Relaxed structures from a DFT study of interstitial H next to interstitial H in HfSiO4 (I41/amd)

They can include metastable forms and reference structures, such as a clean host or a free molecule. Learned potentials proposed many of the starting structures, and made any amorphous part.

A periodic cell (H2Hf30O120Si30, charge -2), relaxed in DD-r2SCAN (26.9% exact exchange):
182
Lattice="9.8282 3.2761 8.9057 3.2761 -9.8282 -8.9057 -3.2761 9.8282 -8.9057" pbc="T T T"
O -0.033 1.192 -15.904
O 1.199 -3.275 -14.433
O 1.208 -0.001 -13.783
Hf 3.288 0.004 -13.367
Si -0.01 3.287 -13.342
O 3.247 -2.067 -12.97
O 3.266 2.065 -12.92
O 0.012 2.067 -12.289
O -0.029 4.476 -12.258
Si 3.254 -3.281 -11.91
Hf -0.002 0.009 -11.873
Si 3.26 3.257 -11.834
O 2.068 0.015 -11.471
O 4.489 -0.003 -11.46
O -2.054 6.551 -11.469
O 4.475 -3.289 -10.889
O 2.063 -3.279 -10.826
O 2.055 3.249 -10.767
O 4.479 3.251 -10.779
Si 3.284 -6.561 -10.398
Si 3.272 0.009 -10.401
Hf -0.033 3.29 -10.373
Hf 6.549 3.276 -10.38
O -0.006 1.212 -9.97
O 6.551 1.231 -9.957
O -0.01 5.359 -9.96
O 3.232 -7.771 -9.337
O 3.345 -5.352 -9.336
O 3.218 -1.198 -9.344
O 3.28 1.205 -9.321
O 3.288 5.34 -9.304
Hf 3.275 -9.825 -8.902
Hf 3.298 -3.262 -8.94
Si 6.562 -0.004 -8.917
Hf 3.265 3.267 -8.887
Si -0.004 6.58 -8.913
O 5.328 -2.95 -8.705
O 1.192 -3.244 -8.532
O 1.186 3.276 -8.479
O 5.341 3.276 -8.477
O 7.756 3.265 -8.488
H 6.128 -4.891 -8.093
O 5.343 -0.026 -7.863
O 5.294 -6.782 -7.794
O 1.198 0.007 -7.836
O 7.763 -0.009 -7.843
O -1.21 6.563 -7.838
O 1.205 6.562 -7.845
Hf 3.269 -6.56 -7.416
Si 6.324 -3.504 -7.42
Hf 3.277 -0.032 -7.426
Si 6.551 3.246 -7.412
Si -0.034 3.274 -7.427
Hf 3.274 6.554 -7.42
O 3.046 -4.533 -7.044
O 3.269 -2.076 -7.022
O 3.274 2.06 -7.009
O 9.824 2.059 -7.004
O 3.269 4.479 -6.997
H 4.936 -3.698 -6.746
O 6.547 -2.135 -6.357
O 6.554 2.033 -6.356
O -0.011 2.067 -6.356
O -0.011 4.485 -6.367
O 0.004 8.623 -6.368
O 6.552 4.461 -6.349
O 6.877 -4.499 -6.135
Si 3.44 -3.336 -5.994
Hf 6.549 -0.112 -5.958
Hf -0.008 6.555 -5.956
Hf 6.566 -6.528 -5.898
Hf 0.003 -0.001 -5.94
Si 3.274 3.264 -5.936
Si 9.821 3.265 -5.934
Hf 6.556 6.539 -5.94
O 4.475 -6.481 -5.5
O 2.07 0.017 -5.518
O 4.481 -0.014 -5.522
O 8.618 -0.013 -5.519
O 8.61 6.509 -5.5
O 2.062 6.566 -5.536
O 4.481 6.567 -5.541
O 2.149 -3.283 -4.904
O 2.06 3.265 -4.884
O 4.486 3.26 -4.88
O 8.62 3.263 -4.86
O 2.093 9.834 -4.866
O 8.684 -3.195 -4.797
O 4.492 -3.278 -4.737
Hf 6.594 -3.289 -4.453
Si 9.824 0.003 -4.453
Hf 6.545 3.249 -4.457
Hf 0.004 3.273 -4.462
Si 3.274 6.56 -4.47
Si 3.278 0.006 -4.447
O -0.028 5.343 -4.072
O 6.534 -5.352 -3.952
O 6.561 -1.211 -4.025
O -0.009 1.203 -4.036
O 6.554 1.201 -4.03
O 6.531 5.337 -4.041
O 6.563 7.754 -4.047
O 9.828 -5.341 -3.384
O 3.267 -1.18 -3.364
O 9.848 -1.19 -3.369
O 3.285 1.219 -3.378
O 9.824 1.216 -3.391
O 3.279 5.341 -3.442
O 3.281 7.775 -3.416
Hf 3.295 -3.254 -2.978
Hf 9.838 -3.264 -2.964
Si 0.005 -0.004 -2.968
Si 6.552 0 -2.965
Hf 3.279 3.291 -2.952
Si 6.548 6.547 -2.973
Hf 3.309 9.835 -2.977
O 11.897 -3.258 -2.551
O 1.195 3.251 -2.578
O 5.357 3.263 -2.566
O 5.374 9.85 -2.576
O 5.345 -3.266 -2.494
O 7.779 -3.274 -2.519
O 7.762 3.286 -2.542
O 1.206 0.019 -1.892
O 5.348 0.007 -1.89
O 7.76 -0.002 -1.894
O 7.747 6.534 -1.904
O 5.338 6.569 -1.91
Si 6.563 -3.277 -1.465
Hf 9.83 0.007 -1.48
Hf 3.277 0.075 -1.463
Si 6.547 3.279 -1.482
Hf 3.261 6.595 -1.482
Si 6.564 9.831 -1.496
O 3.269 4.49 -1.196
O 9.828 -4.487 -1.068
O 9.836 -2.067 -1.055
O 3.266 -2.029 -1.052
O 9.82 2.079 -1.073
O 3.359 8.684 -1.141
O 3.264 2.147 -1.032
O 6.57 -2.068 -0.395
O 6.558 2.071 -0.415
O 6.524 4.482 -0.409
O 6.552 8.625 -0.424
O 6.563 11.038 -0.424
Si 9.825 -3.284 0.002
Hf 6.555 0.005 0.007
Si 9.818 3.281 0.003
Hf 6.438 6.552 0.019
Si 3.214 3.437 0.06
O 2.065 0.024 0.434
O 4.486 0.028 0.424
O 8.62 0.001 0.426
O 4.417 6.548 0.422
O 8.585 6.546 0.419
O 8.618 -3.283 1.067
O 11.025 -3.311 1.069
O 4.473 3.269 1.088
O 8.61 3.276 1.069
Si 3.28 0.025 1.493
Si 9.849 0 1.474
Hf 6.52 3.28 1.491
Hf 6.546 9.821 1.479
O 6.553 -1.202 1.904
O 6.568 1.208 1.899
O 6.529 5.343 1.928
O 6.546 7.761 1.903
O 9.848 -1.214 2.536
O 9.853 1.206 2.545
O 3.31 1.194 2.597
Si 6.578 0.005 2.972
Si 6.55 6.562 2.98
O 5.359 3.22 3.408
O 7.77 3.277 3.393
O 7.796 0.01 4.024
O 7.782 6.546 4.024
Hf 9.912 -0.004 4.427
Si 6.567 3.273 4.463
O 9.857 2.069 4.865
O 6.572 2.075 5.538
O 8.622 3.264 7.001

A periodic cell (H2Hf30O120Si30, charge +2), relaxed in r2SCAN:
182
Lattice="9.8719 3.2906 8.956 3.2906 -9.8719 -8.956 -3.2906 9.8719 -8.956" pbc="T T T"
O 0.054 1.267 -15.965
Si 0.004 0.018 -14.924
O 1.204 -3.283 -14.514
O 1.215 -0.001 -13.845
Hf 3.284 -0.021 -13.425
Si -0.12 3.313 -13.365
O 3.284 -2.083 -13.015
O 3.267 2.087 -13.034
O 0.025 2.081 -12.364
O -0.116 4.535 -12.322
Si 3.32 3.296 -11.957
Si 3.283 -3.298 -11.94
O 2.07 -0.002 -11.526
O 4.492 0.01 -11.525
O -2.131 6.602 -11.521
O 2.07 -3.291 -10.861
O 4.494 -3.294 -10.86
O 4.504 3.258 -10.859
O 2.063 3.476 -10.926
Si 3.297 -6.579 -10.461
Si 3.28 0.005 -10.447
Hf -0.032 3.28 -10.411
Hf 6.592 3.286 -10.445
O 6.565 -1.216 -10.029
O 0.021 1.214 -10.038
O 6.581 1.217 -10.03
O -0.048 5.37 -10.025
O 3.292 -7.789 -9.374
O 3.285 -5.368 -9.375
O 3.292 -1.204 -9.365
O 3.261 1.234 -9.387
O 3.393 5.36 -9.338
Hf 3.283 -3.275 -8.964
Si 0.017 -0.004 -8.961
Si 6.575 0.001 -8.956
Hf 3.315 3.283 -8.931
Si -0.01 6.586 -8.949
O 1.222 3.301 -8.558
O 1.216 -3.289 -8.535
O 5.354 -3.296 -8.535
O 5.378 3.281 -8.534
O 7.807 3.318 -8.534
O 1.226 -0.008 -7.879
O 5.363 0.009 -7.877
O 7.788 -0.004 -7.876
O -1.221 6.605 -7.876
O 1.219 6.572 -7.892
O 5.367 -6.58 -7.824
Hf 3.245 -6.572 -7.534
Si 6.576 -3.297 -7.478
Hf 3.292 0.005 -7.457
Si 0.015 3.29 -7.464
Si 6.592 3.296 -7.459
Hf 3.279 6.582 -7.428
O 9.86 2.102 -7.052
O 3.272 -4.511 -7.033
O 3.314 -2.072 -7.03
O 3.298 2.078 -7.047
O 3.294 4.502 -7.035
O 6.584 -4.52 -6.398
O 6.581 -2.092 -6.383
O 0.025 2.076 -6.392
O 6.595 2.079 -6.385
O 0.008 4.507 -6.393
O 6.576 4.511 -6.384
O 0.001 8.655 -6.381
Hf 6.717 -6.621 -5.988
Si 3.277 -3.283 -5.964
Hf 0.019 0.001 -5.971
Hf 6.575 0.014 -5.98
Si 3.3 3.287 -5.96
Hf -0.012 6.577 -5.966
Hf 6.552 6.58 -5.968
O 4.512 0.009 -5.553
O 2.068 6.576 -5.551
O 8.666 6.555 -5.58
O 2.087 -0.004 -5.548
O 8.644 -0.022 -5.548
O 4.493 6.585 -5.543
O 4.524 -6.28 -5.415
H 4.642 -5.298 -5.362
O 4.506 -3.423 -4.88
O 2.061 -3.256 -4.887
O 8.681 -3.287 -4.916
O 2.086 3.286 -4.887
O 4.513 3.282 -4.886
O 8.659 3.307 -4.895
O 2.06 9.885 -4.899
Hf 6.657 -3.284 -4.547
Si 3.302 0.007 -4.475
Si 9.865 -0.006 -4.479
Hf 0.018 3.287 -4.485
Hf 6.584 3.285 -4.473
Si 3.276 6.579 -4.466
O 6.667 -5.355 -4.08
O 0.013 1.214 -4.061
O 6.588 1.189 -4.07
O -0.008 5.362 -4.062
O 6.579 5.369 -4.063
O 6.592 7.797 -4.061
O 6.511 -1.267 -4.019
O 9.876 -5.362 -3.405
O 3.327 -1.229 -3.414
O 9.875 -1.221 -3.405
O 3.291 1.208 -3.386
O 9.861 1.209 -3.403
O 3.286 5.364 -3.392
O 3.271 7.797 -3.398
Hf 9.905 -3.287 -2.989
Hf 3.139 -3.25 -2.968
Si 0.005 -0.001 -2.987
Si 6.57 -0.013 -2.981
Hf 3.295 3.292 -2.976
Hf 9.87 3.267 -2.989
Si 6.567 6.581 -2.983
Hf 3.268 9.87 -2.985
O 7.787 -3.254 -2.601
O 11.951 -3.295 -2.57
O 1.22 3.294 -2.571
O 5.368 3.282 -2.564
O 7.799 3.295 -2.573
O 5.334 9.865 -2.574
O 5.351 -3.599 -2.452
H 5.23 -4.582 -2.351
O 1.22 -0.016 -1.909
O 5.361 0.013 -1.9
O 7.791 -0.014 -1.914
O 5.357 6.586 -1.908
O 7.786 6.565 -1.904
Hf 3.292 0.019 -1.48
Hf 9.866 -0.002 -1.493
Si 6.586 3.293 -1.495
Hf 3.28 6.582 -1.493
Si 6.526 9.874 -1.481
Si 6.694 -3.301 -1.432
O 9.839 -4.503 -1.082
O 3.294 -2.083 -1.094
O 9.862 -2.079 -1.082
O 3.27 2.08 -1.056
O 9.874 2.074 -1.081
O 3.277 4.506 -1.056
O 6.55 -2.064 -0.44
O 6.598 2.08 -0.417
O 6.584 4.505 -0.417
O 6.568 8.658 -0.416
O 6.552 11.09 -0.412
Si 9.849 -3.29 -0.004
Hf 0.005 -0.004 -0.004
Hf 6.58 0.019 0
Si 3.273 3.294 0.02
Hf 6.573 6.581 0
O 2.074 -0.009 0.418
O 4.501 0.003 0.421
O 8.654 -0.008 0.412
O 4.503 6.581 0.416
O 8.664 6.569 0.419
O 8.645 -3.268 1.085
O 11.071 -3.297 1.063
O 4.515 3.279 1.078
O 8.674 3.297 1.068
Si 3.286 -0.01 1.495
Si 9.867 -0.002 1.49
Hf 6.623 3.292 1.475
Hf 6.573 9.879 1.499
O 6.567 -1.213 1.903
O 6.58 1.219 1.905
O 6.59 5.364 1.903
O 6.6 7.798 1.9
O 9.873 -1.216 2.571
O 3.277 1.213 2.57
O 9.858 1.213 2.567
Si 6.563 0.002 2.979
Si 6.616 6.583 2.97
O 5.413 3.28 3.395
O 7.823 3.298 3.397
O 7.776 -0.007 4.055
O 7.813 6.577 4.059
Hf 9.824 0.006 4.462
Si 6.626 3.291 4.484
O 9.869 2.073 4.894
O 6.597 2.078 5.554
O 8.663 3.299 7.048

A periodic cell (H2Hf30O120Si30), relaxed in r2SCAN:
182
Lattice="9.8719 3.2906 8.956 3.2906 -9.8719 -8.956 -3.2906 9.8719 -8.956" pbc="T T T"
O -0.005 1.214 -15.996
O 1.212 -3.284 -14.508
O 1.208 -0.024 -13.848
Hf 3.284 0.011 -13.433
Si 0.003 3.293 -13.428
O 3.29 -2.07 -13.038
O 3.296 2.078 -12.997
O 0.003 2.073 -12.358
O 0.007 4.506 -12.353
Si 3.286 -3.28 -11.95
Si 3.286 3.295 -11.932
O 2.076 -0.005 -11.525
O 4.504 -0.006 -11.525
O -2.082 6.576 -11.535
O 2.072 -3.284 -10.872
O 4.501 -3.279 -10.873
O 2.073 3.288 -10.857
O 4.504 3.298 -10.861
Si 3.296 -6.577 -10.449
Si 3.29 -0.006 -10.448
Hf -0.002 3.283 -10.448
Hf 6.576 3.29 -10.448
O 6.579 -1.209 -10.034
O 0 1.21 -10.031
O 6.576 1.217 -10.031
O -0.02 5.359 -10.044
O 3.295 -7.793 -9.374
O 3.297 -5.362 -9.374
O 3.288 -1.218 -9.369
O 3.291 1.208 -9.373
O 3.301 5.34 -9.37
Hf 3.289 -3.292 -8.956
Si 0.001 -0.004 -8.955
Si 6.576 0.003 -8.955
Hf 3.288 3.275 -8.951
Hf 9.855 3.291 -8.957
Si -0.029 6.556 -8.955
O 1.213 -3.293 -8.539
O 5.365 -3.281 -8.542
O 1.214 3.289 -8.535
O 5.363 3.284 -8.532
O 7.789 3.289 -8.536
O 5.367 -6.57 -7.879
O 1.215 -0.004 -7.878
O 5.362 0 -7.878
O 7.791 0 -7.879
O 1.21 6.495 -7.893
O -1.225 6.567 -7.864
O 5.412 6.521 -7.843
Hf 3.298 -6.58 -7.459
Si 6.579 -3.28 -7.465
Hf 3.289 -0.009 -7.458
Si -0.002 3.292 -7.461
Si 6.578 3.285 -7.457
Hf 3.336 6.547 -7.471
O 3.301 -4.505 -7.039
O 3.296 -2.08 -7.038
O 3.289 2.065 -7.041
O 9.859 2.075 -7.049
O 3.301 4.492 -7.042
O 6.575 -4.493 -6.387
O 6.576 -2.07 -6.385
O 0 2.075 -6.388
O 6.579 2.069 -6.382
O -0.007 4.503 -6.38
O 6.592 4.494 -6.374
O 0.048 8.686 -6.45
Hf 6.576 -6.562 -5.959
Si 3.298 -3.293 -5.959
Hf 6.577 -0.001 -5.965
Si 3.293 3.278 -5.966
Si 9.866 3.286 -5.969
Hf 0.003 6.59 -5.983
Hf 6.594 6.573 -5.967
O 4.504 -6.574 -5.55
O 8.653 -0.001 -5.552
O 2.078 6.582 -5.568
O 4.504 6.586 -5.56
O 2.073 -0.004 -5.547
O 4.502 -0.009 -5.547
O 8.66 6.581 -5.548
O 2.08 -3.293 -4.889
O 4.509 -3.287 -4.871
O 8.66 -3.288 -4.917
O 2.076 3.287 -4.896
O 4.506 3.285 -4.891
O 8.654 3.284 -4.89
O 2.068 9.884 -4.903
Hf 6.591 -3.29 -4.478
Si 3.288 -0.005 -4.47
Si 9.869 -0.002 -4.477
Hf 0.001 3.297 -4.48
Hf 6.58 3.286 -4.471
Si 3.285 6.587 -4.486
O 6.558 -5.366 -4.058
O 6.592 -1.22 -4.051
O -0.008 1.217 -4.064
O 6.552 1.208 -4.05
O -0.002 5.376 -4.068
O 6.575 5.363 -4.058
O 6.58 7.792 -4.063
O 9.879 -5.373 -3.407
O 3.286 -1.211 -3.386
O 9.864 -1.219 -3.403
O 3.291 1.215 -3.396
O 9.866 1.209 -3.398
O 3.289 5.374 -3.409
O 3.283 7.8 -3.409
Hf 3.295 -3.285 -2.97
Hf 9.889 -3.298 -2.998
Si 6.571 -0.007 -2.975
Hf 3.286 3.305 -2.988
Hf 9.87 3.283 -2.984
Si 6.578 6.58 -2.985
Hf 3.288 9.873 -2.989
O 7.825 -3.382 -2.628
O 11.953 -3.291 -2.569
O 1.211 3.308 -2.578
O 5.363 3.285 -2.56
O 7.794 3.288 -2.57
O 5.362 9.873 -2.573
O 5.393 -3.238 -2.503
O 1.201 0.011 -1.914
O 5.359 -0.042 -1.883
O 7.79 0.027 -1.908
O 5.363 6.586 -1.91
O 7.794 6.576 -1.911
Si 6.673 -3.322 -1.496
Hf 3.254 0.047 -1.484
Hf 9.866 -0.005 -1.491
Si 6.583 3.284 -1.49
Hf 3.287 6.592 -1.497
Si 6.579 9.873 -1.497
O 9.881 -4.51 -1.076
O 3.2 -2.078 -1.061
O 9.881 -2.083 -1.074
O 3.233 2.123 -1.112
O 9.875 2.073 -1.076
O 3.295 4.53 -1.073
O 6.957 -2.137 -0.436
O 6.598 2.069 -0.415
O 6.581 4.501 -0.418
O 6.581 8.658 -0.42
O 6.577 11.087 -0.42
H 5.106 -1.64 -0.348
Si 9.889 -3.298 0.002
Hf 6.571 -0.011 0.002
Si 3.287 3.311 -0.003
Hf 6.581 6.58 -0.003
H 4.939 -1.475 0.341
O 2.047 0.012 0.417
O 8.653 0.015 0.418
O 4.443 0.375 0.439
O 4.506 6.593 0.419
O 8.658 6.583 0.415
O 11.108 -3.287 1.074
O 4.501 3.302 1.074
O 8.659 3.29 1.077
Si 9.869 0.001 1.492
Si 3.257 0.094 1.498
Hf 6.58 3.284 1.489
Hf 6.572 9.872 1.494
O 6.537 -1.221 1.885
O 6.608 1.209 1.911
O 6.589 5.364 1.902
O 6.589 7.796 1.903
O 9.87 -1.219 2.563
O 3.196 1.245 2.629
O 9.875 1.212 2.573
Si 6.574 -0.009 2.979
Hf 9.869 3.29 2.985
Si 6.587 6.58 2.975
O 5.363 3.287 3.402
O 7.793 3.287 3.398
O 7.791 -0.028 4.052
O 7.798 6.579 4.058
Hf 9.872 -0.004 4.475
Si 6.58 3.285 4.475
O 9.861 2.075 4.895
O 6.58 2.071 5.551
Si 9.858 3.292 5.966
O 8.648 3.289 7.047

A periodic cell (H2Hf30O120Si30, charge -2), relaxed in r2SCAN:
182
Lattice="9.8719 3.2906 8.956 3.2906 -9.8719 -8.956 -3.2906 9.8719 -8.956" pbc="T T T"
O -0.035 1.199 -15.996
O 1.206 -3.29 -14.517
O 1.215 -0.001 -13.859
Hf 3.303 0.003 -13.442
Si -0.01 3.302 -13.417
O 3.261 -2.075 -13.046
O 3.281 2.072 -12.994
O 0.012 2.074 -12.356
O -0.028 4.498 -12.325
Si 3.268 -3.296 -11.979
Hf -0.003 0.009 -11.94
Si 3.275 3.271 -11.899
O 2.075 0.015 -11.538
O 4.511 -0.003 -11.527
O -2.061 6.581 -11.537
O 2.07 -3.294 -10.886
O 4.497 -3.303 -10.95
O 2.062 3.263 -10.826
O 4.501 3.265 -10.838
Si 3.299 -6.591 -10.457
Si 3.287 0.009 -10.46
Hf -0.033 3.305 -10.431
Hf 6.579 3.29 -10.438
O -0.006 1.219 -10.028
O 6.58 1.238 -10.015
O -0.011 5.381 -10.018
O 3.247 -7.807 -9.388
O 3.36 -5.373 -9.389
O 3.231 -1.206 -9.397
O 3.295 1.212 -9.371
O 3.303 5.361 -9.354
Hf 3.289 -9.868 -8.952
Hf 3.31 -3.276 -8.995
Si 6.59 -0.003 -8.968
Si -0.005 6.61 -8.964
Hf 3.28 3.281 -8.937
O 5.349 -2.969 -8.756
O 1.198 -3.259 -8.583
O 1.194 3.291 -8.529
O 5.363 3.29 -8.526
O 7.792 3.28 -8.538
H 6.168 -4.917 -8.142
O 1.205 0.007 -7.878
O 5.364 -0.028 -7.905
O 7.8 -0.01 -7.886
O -1.217 6.592 -7.88
O 1.213 6.591 -7.888
O 5.315 -6.812 -7.832
Hf 3.283 -6.59 -7.457
Si 6.354 -3.518 -7.462
Hf 3.291 -0.033 -7.469
Si -0.034 3.288 -7.47
Si 6.58 3.26 -7.453
Hf 3.288 6.583 -7.462
O 3.059 -4.556 -7.089
O 3.279 -2.083 -7.065
O 3.289 2.067 -7.051
O 9.868 2.065 -7.045
O 3.284 4.501 -7.038
H 4.954 -3.702 -6.78
O 6.58 -2.141 -6.392
O 6.583 2.04 -6.39
O -0.011 2.074 -6.39
O -0.011 4.507 -6.401
O 6.581 4.483 -6.383
O 0.004 8.658 -6.403
O 6.902 -4.522 -6.168
Si 3.462 -3.351 -6.032
Hf 6.579 -0.113 -5.991
Hf 0.003 0 -5.974
Si 3.289 3.279 -5.97
Si 9.864 3.279 -5.967
Hf -0.008 6.583 -5.991
Hf 6.585 6.568 -5.974
Hf 6.595 -6.56 -5.927
O 2.077 0.018 -5.551
O 4.503 -0.015 -5.555
O 8.654 -0.012 -5.553
O 2.069 6.596 -5.57
O 4.503 6.596 -5.575
O 4.497 -6.51 -5.532
O 8.646 6.539 -5.533
O 2.16 -3.299 -4.932
O 2.067 3.279 -4.91
O 4.508 3.274 -4.906
O 8.656 3.277 -4.885
O 2.1 9.877 -4.891
O 4.515 -3.289 -4.759
O 8.72 -3.21 -4.823
Hf 6.624 -3.304 -4.473
Si 3.292 0.006 -4.472
Si 9.868 0.003 -4.478
Hf 0.005 3.286 -4.488
Hf 6.574 3.264 -4.483
Si 3.288 6.59 -4.496
O -0.009 1.21 -4.061
O 6.583 1.209 -4.054
O -0.028 5.364 -4.097
O 6.559 5.359 -4.065
O 6.592 7.791 -4.072
O 6.565 -5.374 -3.975
O 6.589 -1.218 -4.049
O 3.293 5.362 -3.461
O 9.872 -5.363 -3.401
O 3.28 -1.188 -3.381
O 9.892 -1.198 -3.387
O 3.3 1.226 -3.394
O 9.868 1.223 -3.408
O 3.296 7.811 -3.434
Hf 3.31 -3.267 -2.995
Hf 9.882 -3.279 -2.98
Si 0.006 -0.004 -2.985
Si 6.58 0.001 -2.982
Hf 3.293 3.305 -2.969
Si 6.577 6.577 -2.99
Hf 3.324 9.879 -2.995
O 11.948 -3.274 -2.568
O 1.202 3.265 -2.595
O 5.379 3.277 -2.582
O 7.799 3.301 -2.558
O 5.395 9.894 -2.592
O 5.367 -3.281 -2.508
O 7.815 -3.288 -2.535
O 1.213 0.02 -1.9
O 5.369 0.007 -1.898
O 7.796 -0.002 -1.902
O 5.36 6.599 -1.919
O 7.783 6.563 -1.913
Si 6.592 -3.292 -1.472
Hf 9.873 0.007 -1.488
Hf 3.291 0.078 -1.47
Si 6.576 3.293 -1.49
Hf 3.275 6.625 -1.495
Si 6.593 9.874 -1.505
O 3.287 4.515 -1.207
O 9.871 -4.509 -1.076
O 9.879 -2.075 -1.063
O 3.28 -2.034 -1.06
O 9.864 2.086 -1.081
O 3.372 8.72 -1.149
O 3.277 2.158 -1.038
O 6.599 -2.075 -0.395
O 6.587 2.078 -0.415
O 6.551 4.504 -0.409
O 6.582 8.662 -0.425
O 6.593 11.089 -0.425
Si 9.868 -3.299 0.001
Hf 6.583 0.006 0.007
Si 9.861 3.296 0.002
Hf 6.466 6.582 0.018
Si 3.228 3.459 0.064
O 2.071 0.025 0.435
O 4.507 0.029 0.425
O 8.655 0.001 0.427
O 4.439 6.582 0.423
O 8.621 6.575 0.419
O 8.654 -3.297 1.075
O 11.076 -3.327 1.076
O 4.496 3.279 1.099
O 8.646 3.29 1.077
Si 3.294 0.025 1.502
Si 9.892 0 1.482
Hf 6.548 3.294 1.5
Hf 6.575 9.865 1.487
O 6.582 -1.209 1.913
O 6.597 1.216 1.908
O 6.556 5.364 1.937
O 6.574 7.798 1.912
O 9.893 -1.222 2.552
O 3.324 1.2 2.615
O 9.897 1.213 2.561
Si 6.608 0.005 2.99
Si 6.58 6.591 2.997
O 5.381 3.234 3.427
O 7.807 3.291 3.41
O 7.834 0.01 4.049
O 7.819 6.575 4.048
Hf 9.96 -0.004 4.451
Si 6.597 3.287 4.489
O 9.901 2.076 4.89
O 6.602 2.082 5.572
O 8.658 3.278 7.043
